Relaxed point defects in PtSnGe (P21)

Each is one defect in a periodic cell, named by the atoms that it adds and removes. Nearby atoms may have rearranged, and its site needn't be the most stable one. Unless it was free, the lattice is the bulk crystal's, which may come from another functional.

One interstitial H atom (Ge12HPt12Sn12), relaxed in r2SCAN with the lattice free:
37
Lattice="-3.4982 -5.7615 6.0365 -3.7307 -5.7755 -6.1666 7.1904 -5.7472 0.1094" pbc="T T T"
Sn 0.144 -10.539 -4.911
Sn -2.082 -7.768 -4.187
Ge 1.488 -7.235 -4.123
Pt 3.411 -11.624 -3.224
Pt -0.009 -8.772 -2.841
Sn -1.75 -10.653 -1.958
Ge -5.26 -10.091 -1.985
Sn -1.678 -4.877 -1.962
Ge 1.805 -10.229 -1.945
Ge 1.958 -4.31 -1.875
H 2.775 -9.012 -1.426
Sn -3.966 -7.669 -1.25
Ge -0.267 -12.772 -1.083
Ge -0.209 -7.02 -1.116
Sn 3.493 -7.341 -1.011
Pt -1.716 -14.478 -0.081
Pt -1.699 -8.711 -0.101
Pt -1.632 -2.922 -0.076
Pt -5.582 -11.585 -0.02
Pt 1.591 -11.612 0.109
Pt 1.609 -5.818 0.099
Ge 0.152 -15.628 1.098
Ge 0.175 -9.847 1.072
Ge 0.176 -4.111 1.105
Sn -3.298 -10.568 1.154
Sn 3.883 -10.522 1.217
Ge -2.016 -7.202 1.848
Sn 1.615 -13.53 1.984
Sn 1.627 -7.744 1.979
Ge 5.213 -7.161 1.992
Pt -0.083 -11.587 2.805
Pt -0.106 -5.855 2.83
Pt -3.445 -8.723 3.209
Pt 3.768 -8.692 3.306
Sn 2.057 -10.582 4.147
Sn -0.242 -7.656 4.917
Ge -3.679 -6.97 4.922
